Relaxed structures: amorphous Zr55Nb36B9

A learned potential made each cell by melting and quenching, and DFT then relaxed it at 0 K.

A cell of the glass, with its volume free (B9Nb35Zr54), relaxed in r2SCAN:
98
Lattice="12.4936 0 0 0 12.4936 0 0 0 12.4936" pbc="T T T"
Zr 5.555 3.788 0.016
Nb 0.293 5.85 0.034
Nb 10.674 4.111 0.123
Zr 0.931 0.661 0.246
B 10.512 6.539 0.6
Nb 8.381 5.705 0.682
Nb 12.126 8.188 0.79
Zr 7.027 0.584 1.101
Nb 3.195 5.081 1.103
Zr 4.526 10.03 1.151
Zr 10.48 1.099 1.513
Nb 8.963 10.853 1.77
Zr 3.017 2.172 1.858
Zr 11.964 10.779 1.863
Nb 2.453 11.672 2.1
B 4.53 0.232 2.161
Zr 0.357 3.606 2.415
Zr 9.283 7.9 2.421
Nb 1.98 9.016 2.409
Nb 6.804 9.113 2.403
Zr 8.816 3.467 2.493
Nb 1.422 6.374 2.643
Zr 6.255 5.482 2.654
Nb 10.93 5.662 2.739
Zr 5.745 2.39 2.872
Zr 4.282 7.33 3.005
Nb 0.56 0.889 3.272
B 8.594 5.788 3.354
Zr 6.331 11.801 3.593
Zr 11.961 8.408 3.971
Zr 8.683 1.075 4.101
Zr 3.406 4.487 4.08
Zr 4.295 9.936 4.333
Nb 11.012 11.926 4.274
Nb 8.88 9.954 4.42
Zr 3.457 0.53 4.573
Zr 6.986 7.459 4.838
Zr 1.117 10.533 4.76
Zr 11.166 2.736 5.033
Zr 0.348 5.411 5.246
B 6.634 9.948 5.244
Nb 1.643 2.797 5.303
Zr 8.184 4.432 5.306
Zr 9.931 7.133 5.433
Zr 2.592 7.623 5.55
Zr 6.136 2.097 5.716
B 10.419 0.657 6.075
Zr 0.624 0.458 6.443
Zr 5.18 5.357 6.353
Nb 5.42 11.743 6.448
Zr 10.87 10.387 6.551
Zr 8.242 12.111 6.624
Nb 8.078 9.222 7.031
Zr 2.833 10.529 6.953
Nb 9.11 2.519 7.126
Nb 0.276 7.888 7.171
Zr 5.26 8.76 7.288
Zr 3.711 1.9 7.443
Zr 10.709 5.268 7.504
Zr 2.424 5.101 7.555
Nb 7.815 6.315 7.588
B 6.219 0.889 7.994
Nb 6.369 3.435 8.147
Zr 0.476 2.932 8.173
Nb 10.913 0.518 8.276
Nb 10.464 8.199 8.453
B 4.294 4.233 8.743
Zr 0.345 10.57 8.724
Zr 2.606 8.081 8.995
Nb 6.757 11.265 9.027
Nb 8.399 1.293 9.229
Nb 9.437 10.71 9.297
Zr 4.066 11.778 9.251
Nb 0.362 5.833 9.42
Zr 5.358 6.378 9.4
Nb 7.506 8.354 9.672
Zr 10.551 3.569 9.755
Nb 1.423 0.344 9.9
B 5.248 4.025 10.151
Zr 3.346 2.471 10.281
Zr 7.701 4.648 10.265
Nb 0.093 8.303 10.457
Zr 6.183 1.495 10.558
Nb 3.042 5.286 10.607
Zr 10.204 6.405 10.639
Nb 4.58 9.231 10.582
Zr 11.211 1.291 10.998
B 7.863 6.85 11.272
Zr 11.508 10.937 11.433
Zr 1.01 3.42 11.641
Nb 8.835 12.166 11.676
Nb 1.885 10.35 11.756
Zr 6.697 10.49 11.802
Zr 9.288 8.753 12.046
Zr 3.991 0.09 12.152
Nb 8.504 2.66 12.178
Zr 2.716 7.632 12.369
Zr 5.88 7.255 12.463

A cell of the glass, with its volume free (B9Nb37Zr56), relaxed in r2SCAN:
102
Lattice="12.6808 0 0 0 12.6808 0 0 0 12.6808" pbc="T T T"
B 5.663 3.373 0.119
Zr 0.654 5.619 0.067
Zr 12.607 1.605 0.183
Zr 2.826 2.754 0.234
B 11.058 4.698 0.215
Nb 10.043 0.081 0.335
Zr 8.335 7.799 0.561
Nb 2.757 10.073 0.731
B 7.182 3.269 0.988
Nb 0.442 8.581 1.064
Zr 10.39 10.005 1.058
Zr 5.509 1.503 1.614
Nb 8.747 4.858 1.585
Nb 3.087 7.191 1.629
Nb 5.865 7.189 1.598
Zr 7.59 11.666 1.634
Zr 10.847 6.742 1.756
Nb 12.669 11.65 1.91
Nb 8.907 1.709 1.993
B 11.222 1.129 2.195
Nb 11.683 3.691 2.187
Zr 2.826 12.539 2.2
Zr 5.33 4.657 2.256
Zr 5.207 10.081 2.354
Zr 2.132 4.232 2.501
Nb 0.643 1.499 3.189
Nb 0.505 6.431 3.206
Zr 8.444 9.06 3.294
Zr 1.941 9.28 3.365
Zr 9.983 11.95 3.516
Zr 7.431 3.072 3.782
Zr 7.53 6.218 3.784
Zr 11.585 9.005 3.885
Nb 6.076 0.181 4.048
Zr 3.607 2.293 4.085
Zr 4.672 7.806 4.324
Zr 10.412 5.098 4.548
Zr 10.751 1.978 4.558
Zr 0.406 11.662 4.708
Nb 2.451 5.922 4.829
Nb 0.343 3.861 4.885
Zr 3.773 11.201 4.888
Nb 6.945 10.498 5.059
Nb 5.139 5.013 5.376
Nb 8.232 0.834 5.901
Zr 9.246 7.324 5.952
Zr 9.866 10.221 6.022
Zr 5.653 2.39 6.236
Zr 2.101 8.727 6.229
Zr 12.467 6.965 6.311
Zr 0.729 1.273 6.442
Zr 8.048 4.21 6.636
Nb 3.529 0.885 6.686
Nb 6.167 6.971 6.674
Zr 2.937 3.685 6.816
Nb 12.301 10.291 6.943
B 8.135 11.516 6.902
Nb 4.81 9.282 7.034
Nb 5.845 11.94 6.984
Nb 10.583 0.185 7.236
Nb 10.715 2.931 7.342
Nb 0.526 4.137 7.715
Nb 2.932 6.625 7.741
Zr 2.583 11.223 7.718
B 8.856 1.808 7.967
Zr 7.564 9.355 7.994
Nb 10.559 5.41 8.05
B 12.269 1.848 8.533
Zr 10.45 8.063 8.547
B 4.149 2.49 8.588
Zr 5.475 4.601 8.616
B 3.188 8.882 8.708
Nb 6.645 2.062 8.76
Nb 7.933 6.355 8.828
Zr 0.645 9.038 8.986
Nb 0.17 12.293 9.1
Zr 7.909 12.404 9.071
Nb 0.191 6.306 9.411
Zr 4.571 0.196 9.501
Zr 1.865 1.831 9.462
Zr 10.424 10.743 9.501
Zr 5.148 7.363 9.55
Nb 5.39 10.218 9.621
Zr 8.756 3.665 9.67
Zr 2.633 4.638 9.954
Zr 10.466 1.147 10.155
Zr 11.992 3.744 10.454
Nb 8.103 8.137 10.589
Zr 2.729 10.639 10.629
Nb 4.652 2.557 10.951
Zr 2.307 7.724 11.122
Nb 9.923 5.87 11.233
Zr 11.494 8.084 11.503
Zr 8.044 10.703 11.598
Zr 7.263 1.503 11.802
Zr 7.012 5.138 11.785
Zr 12.564 11.104 11.809
Nb 2.275 0.191 12.028
Zr 4.133 5.498 12.232
Zr 5.308 8.689 12.162
Nb 9.527 3.14 12.41
Zr 5.075 11.886 12.355

A cell of the glass, with its volume free (B9Nb35Zr54), relaxed in r2SCAN:
98
Lattice="12.4997 0 0 0 12.4997 0 0 0 12.4997" pbc="T T T"
Zr 6.975 9.107 0.044
Zr 12.307 2.256 0.166
Nb 0.036 9.878 0.236
B 6.474 0.908 0.52
Zr 8.487 2.499 0.601
Zr 10.584 12.226 0.721
Nb 3.899 1.284 0.935
Nb 4.824 7.571 0.947
Nb 6.604 5.212 0.954
Zr 3.077 10.052 1.121
Zr 9.605 9.465 1.596
Zr 3.869 4.554 1.719
Zr 10.141 4.931 1.73
Zr 0.681 5.008 1.912
Nb 5.879 11.419 1.865
Zr 0.686 12.282 1.911
Nb 12.287 7.966 2.071
Zr 8.183 0.114 2.399
B 11.783 10.304 2.421
Zr 10.814 2.167 2.731
Zr 5.949 2.387 2.656
Nb 2.723 7.336 2.721
Zr 7.343 7.621 2.785
Zr 1.505 2.481 3.107
Zr 3.246 12.27 3.313
Nb 7.737 4.771 3.583
Nb 4.622 9.595 3.553
Nb 5.252 6.311 3.728
Nb 1.38 9.908 3.712
Zr 10.064 6.556 3.952
Zr 10.576 11.972 3.999
B 9.879 3.96 4.121
Zr 7.771 9.981 4.414
Nb 0.564 7.124 4.521
Zr 10.851 9.272 4.514
Nb 8.202 2.226 4.601
Zr 5.869 0.018 4.658
Zr 2.759 4.913 4.776
B 5.974 8.314 4.75
Nb 3.675 2.169 4.95
Nb 11.994 4.606 4.967
Zr 0.758 0.133 5.232
Zr 3.456 7.906 5.459
Nb 10.703 2.191 5.612
Zr 5.962 4.022 5.816
Nb 3.316 11.204 5.909
Zr 7.393 6.989 6.099
Nb 9.084 4.676 6.16
Nb 0.737 9.315 6.344
Nb 0.935 3.04 6.474
Nb 10.95 7.221 6.605
Zr 8.2 12.147 6.607
Zr 5.816 9.907 6.654
Zr 10.989 11.008 7.043
Zr 1.164 6.176 7.158
Nb 2.631 1.298 7.29
Zr 5.676 1.406 7.436
B 9.126 6.423 7.776
Zr 4.845 6.556 7.8
Zr 8.867 8.942 7.838
Nb 11.621 1.116 7.924
Zr 8.641 2.42 7.895
Zr 3.414 3.987 7.859
Zr 3.18 9.243 8.02
Zr 11.187 4.019 8.227
B 6.46 8.352 8.307
Zr 1.355 11.698 8.321
B 8.694 4.954 8.53
Nb 6.354 4.115 8.928
Zr 12.232 9.033 9.084
Zr 4.386 11.709 9.062
Nb 9.252 11.837 9.256
Zr 10.646 6.545 9.588
Nb 7.461 6.825 9.6
Zr 2.186 7.222 9.633
Nb 7.044 10.433 9.566
Nb 0.915 2.081 9.669
Zr 4.041 2.065 10.135
Zr 1.151 4.776 10.125
Zr 7.052 1.186 10.236
Zr 4.94 8.535 10.387
Zr 10.198 1.754 10.503
Zr 11.971 11.826 10.548
Nb 8.719 4.112 10.614
Zr 2.237 9.955 10.793
Zr 4.436 5.421 10.89
Zr 9.752 9.398 10.915
B 6.817 5.228 11.162
Zr 2.144 0.133 11.669
Nb 11.322 4.629 11.72
B 6.323 6.827 11.695
Nb 5.141 11.712 11.78
Nb 11.876 7.374 11.929
Nb 5.784 3.114 12.048
Nb 8.1 11.786 12.011
Nb 2.384 3.28 12.213
Zr 8.85 6.69 12.286
Zr 2.162 6.87 12.482

A cell of the glass, with its volume free (B9Nb37Zr56), relaxed in r2SCAN:
102
Lattice="12.6607 0 0 0 12.6607 0 0 0 12.6607" pbc="T T T"
Zr 0.415 3.195 0.141
Zr 12.532 6.318 0.249
Zr 10.171 8.525 0.214
Zr 4.946 9.421 0.315
Nb 2.581 7.673 0.397
Nb 2.201 10.795 0.411
Nb 10.391 4.149 0.489
Zr 7.87 5.725 0.474
B 9.34 0.138 0.661
Zr 5.717 1.309 0.751
Zr 7.543 10.986 0.827
Zr 8.288 2.481 1.25
Nb 5.57 4.154 1.426
Zr 11.07 1.385 2.021
Zr 10.449 10.926 2.052
Zr 3.781 12.155 2.105
Nb 3.28 3.097 2.171
Zr 7.882 8.189 2.162
Zr 5.001 6.796 2.301
Nb 1.331 1.522 2.362
Zr 10.316 6.198 2.518
Zr 12.473 8.24 2.637
Nb 2.728 9.08 2.643
B 10.069 3.672 2.765
Nb 8.177 0.136 2.95
Nb 12.371 4.076 2.922
Zr 2.098 5.974 2.88
B 10.121 8.72 3.024
Zr 5.676 9.711 3.246
Zr 0.694 11.475 3.172
Zr 7.837 4.831 3.474
Zr 5.975 2.181 3.776
B 11.002 9.696 4.175
Nb 9.35 2.096 4.258
Zr 8.537 10.17 4.547
Nb 5.532 12.162 4.498
Zr 2.947 0.916 4.685
Nb 6.905 7.485 4.783
Zr 2.079 3.68 4.899
Zr 5.079 4.826 4.906
Nb 3.819 7.605 4.938
Nb 3.21 10.554 4.867
Nb 12.598 1.904 4.98
Nb 10.14 7.539 5.041
Zr 10.763 12.138 4.961
Nb 0.029 6.112 5.125
Zr 0.748 9.06 5.213
Zr 10.426 4.418 5.337
Zr 7.6 0.324 5.979
Nb 7.556 3.19 6.119
Zr 5.842 9.857 6.33
Nb 0.768 12.077 6.346
Nb 7.944 5.737 6.471
Zr 4.773 2.022 6.881
Zr 10.965 9.699 6.864
Zr 2.812 5.556 6.969
Nb 3.477 11.99 7.133
Zr 10.698 1.766 7.234
Nb 5.52 6.913 7.235
Nb 1.608 1.847 7.293
Zr 0.024 4.27 7.516
Zr 3.284 8.722 7.515
Nb 0.526 7.567 7.56
Zr 8.255 8.507 7.604
Nb 8.824 11.437 7.655
Zr 10.565 6.549 8.119
Nb 1.187 10.275 8.223
Nb 9.214 4.114 8.318
Nb 5.768 4.182 8.321
Zr 7.979 1.544 8.699
Zr 5.952 11.798 8.713
Zr 11.638 12.007 8.939
B 3.63 10.601 9.152
Zr 2.754 3.514 9.445
Nb 3.899 6.256 9.461
Zr 7.39 6.235 9.586
Zr 5.524 8.97 9.647
Zr 2.208 12.558 9.706
Zr 0.175 2.064 9.834
B 9.487 12.54 9.825
Nb 5.1 1.577 9.925
B 9.235 7.951 9.91
Zr 0.877 6.23 10.017
Zr 11.543 8.922 9.979
Nb 8.743 10.305 10.083
Nb 11.368 4.269 10.215
Zr 2.347 9.089 10.553
B 0.347 10.806 10.652
Zr 7.885 3.57 11
Nb 10.017 6.161 11.106
B 6.668 10.562 11.144
Zr 7.628 0.277 11.326
Nb 5.103 3.803 11.275
Zr 10.26 1.711 11.361
Zr 4.504 11.715 11.353
Nb 7.596 8.4 11.692
Nb 10.594 11.45 11.715
Zr 5.275 6.638 11.857
Zr 2.984 1.682 12.232
Zr 0.276 0.072 12.42
Zr 2.763 5.009 12.405
Nb 0.109 9.511 12.654

A cell of the glass, with its volume free (B9Nb35Zr54), relaxed in r2SCAN:
98
Lattice="12.4953 0 0 0 12.4953 0 0 0 12.4953" pbc="T T T"
Nb 7.999 7.884 0.024
Nb 8.893 10.915 0.015
Zr 1.806 2.585 0.074
Nb 1.175 9.677 0.279
Zr 10.479 0.924 0.652
Zr 6.131 10.091 0.754
Zr 10.867 8.582 0.919
Nb 3.333 4.791 0.995
Zr 1.071 6.753 0.972
B 2.337 0.616 1.224
Zr 6.918 0.669 1.203
Zr 11.972 4.007 1.402
Zr 3.63 8.454 1.539
B 6.996 6.338 1.585
B 6.136 7.84 1.618
Nb 6.257 4.043 1.72
Zr 9.429 5.76 1.879
Zr 4.14 1.754 2.185
Zr 8.839 2.875 2.164
Zr 11.504 11.195 2.173
Zr 2.638 11.202 2.5
Nb 4.83 6.243 2.721
Nb 8.418 11.387 2.739
Zr 0.563 1.229 2.771
Zr 8.262 8.443 2.889
Nb 0.811 9 3.086
Nb 5.542 11.491 3.189
Zr 1.789 3.855 3.454
Zr 12.058 6.463 3.485
Nb 5.689 8.878 3.936
Nb 11.111 3.589 4.012
Zr 10.13 0.888 4.077
Nb 2.43 6.694 4.076
Zr 7.263 5.671 4.152
Zr 6.728 1.238 4.388
Zr 4.87 3.797 4.366
Zr 3.009 0.963 4.712
Zr 10.735 9.541 4.652
Zr 3.106 9.422 5.052
Zr 9.81 6.619 5.219
Zr 0.596 11.39 5.172
B 7.466 7.913 5.437
Zr 7.764 10.674 5.354
Nb 0.335 1.717 5.666
Zr 8.58 3.531 5.697
Nb 5.022 6.828 5.657
Zr 0.473 7.804 6.024
Zr 12.267 4.805 6.108
Zr 5.063 11.634 6.081
Zr 2.943 4.753 6.372
B 2.893 7.231 6.471
Zr 10.2 11.906 6.645
Nb 5.986 4.268 7.011
Zr 4.232 1.991 7.199
B 9.996 4.913 7.158
Nb 7.755 6.204 7.154
Nb 9.2 8.983 7.237
Zr 6.068 8.985 7.322
Zr 10.69 2.323 7.388
Zr 7.495 1.107 7.466
Nb 2.253 12.18 7.466
Zr 12.354 9.9 8.024
Nb 10.554 6.977 8.129
Zr 2.956 9.144 8.075
Zr 1.128 2.991 8.176
Zr 1.538 6.369 8.494
Nb 4.606 6.757 8.469
Nb 12.323 0.081 8.75
Nb 7.791 10.759 8.785
B 10.337 10.917 8.785
Nb 4.554 11.774 8.947
Zr 8.772 3.959 9.048
Nb 11.496 4.764 9.057
Nb 5.69 1.897 9.526
Zr 3.58 4.333 9.644
Nb 9.519 0.259 9.729
Nb 6.295 4.717 9.714
Zr 7.586 7.408 9.679
Zr 2.581 1.213 9.94
Nb 2.049 10.705 10.213
Zr 9.794 9.143 10.316
Zr 5.078 9.337 10.414
Nb 11.786 1.949 10.458
Zr 0.161 8.043 10.533
Nb 6.75 12.002 10.887
B 7.457 9.702 11.045
Zr 0.918 4.9 11.093
Nb 2.807 7.557 11.067
Nb 11.473 11.056 11.207
Zr 10.411 6.278 11.364
Zr 8 2.164 11.48
Nb 10.273 3.684 11.727
Zr 5 2.875 11.934
B 3.339 9.728 12.016
Nb 7.78 5.018 12.087
Zr 5.301 6.418 12.084
Zr 3.965 12.089 12.149
Nb 0.806 12.429 12.242

A cell of the glass, with its volume free (B9Nb37Zr56), relaxed in r2SCAN:
102
Lattice="12.6816 0 0 0 12.6816 0 0 0 12.6816" pbc="T T T"
Zr 10.477 7.845 0.048
Nb 3.386 0.462 0.346
Zr 0.495 6.203 0.414
Nb 5.103 10.707 0.609
Zr 3.756 6.035 0.68
Nb 0.183 9.439 0.724
Zr 11.141 1.431 0.8
Zr 7.797 3.043 1.003
Nb 0.678 12.254 1.163
Zr 4.595 3.137 1.538
Nb 1.478 2.252 1.625
Nb 7.982 11.79 1.596
Nb 2.73 10.417 1.821
Zr 5.065 8.234 1.924
Zr 5.741 0.645 2.009
B 9.902 3.25 2.003
Nb 9.57 5.735 2.144
Zr 8.235 8.844 2.104
Nb 2.066 7.801 2.368
Zr 6.462 5.465 2.561
Zr 10.752 10.949 2.558
Zr 11.955 3.917 2.866
Zr 2.084 4.773 2.938
Zr 12.091 7.253 3.137
Zr 9.348 1.142 3.409
Zr 2.793 0.269 3.495
Zr 5.571 10.8 3.529
Zr 12.48 0.798 3.716
Zr 0.501 10.409 3.786
B 7.205 12.621 3.875
Nb 8.866 3.945 4.018
Nb 6.824 2.368 4.117
Nb 4.017 6.1 4.106
Nb 8.287 10.561 4.35
Nb 4.252 2.924 4.452
Nb 3.202 9.239 4.507
B 2.003 7.058 4.567
Zr 8.422 6.837 4.66
Zr 5.952 8.097 4.686
Zr 10.425 8.99 5.045
Nb 5.057 0.346 5.147
Nb 1.472 2.633 5.132
Nb 10.71 5.537 5.3
Nb 6.189 4.874 5.508
Zr 10.781 12.002 5.633
Nb 11.586 2.943 5.684
Zr 0.762 5.367 5.793
Zr 0.576 8.381 5.931
Zr 2.091 11.5 6.264
Zr 7.639 12.341 6.371
Zr 9.243 2.153 6.679
Zr 3.185 7.46 6.814
Zr 5.153 10.064 6.83
Nb 3.108 1.531 6.876
Zr 3.58 4.513 7.041
Nb 7.921 8.706 6.951
Zr 5.991 2.62 7.134
B 9.6 10.347 7.161
Nb 5.961 6.845 7.299
Zr 8.389 5.148 7.386
Zr 12.378 0.932 7.644
Zr 10.614 7.451 7.614
Zr 12.173 10.362 7.757
Zr 1.173 3.355 8.365
Zr 11.061 4.235 8.385
Nb 0.721 6.844 8.452
Nb 10.023 12.327 8.53
Zr 4.985 12.571 8.489
Zr 7.598 10.634 8.942
Nb 7.507 1.165 8.96
Zr 2.44 9.518 8.999
Nb 2.105 12.495 8.957
B 9.613 1.944 9.144
Nb 5.823 5.097 9.26
Nb 5.352 8.553 9.252
Zr 3.917 2.63 9.493
Zr 7.964 7.173 9.749
Zr 10.214 9.412 9.855
Zr 3.088 6.331 9.981
Zr 8.243 3.691 10.29
Nb 10.773 6.335 10.32
Zr 12.382 11.613 10.422
Zr 11.48 2.127 10.483
B 6.744 12.194 10.517
B 3.57 0.358 10.678
Nb 0.315 4.955 10.653
Nb 0.31 8.392 10.791
Nb 4.816 10.993 10.796
Zr 8.766 0.526 11.346
Zr 1.382 1.393 11.303
Zr 5.724 1.479 11.494
Nb 2.134 11.073 11.647
Nb 5.699 4.554 11.85
Nb 5.521 7.776 11.754
Zr 7.63 9.791 11.859
Zr 2.645 3.831 11.959
Nb 2.909 8.587 12.162
B 6.69 12.018 12.221
Zr 10.519 4.311 12.516
Zr 10.404 11.033 12.518
B 0.116 3.338 12.603
Zr 7.889 6.265 12.653
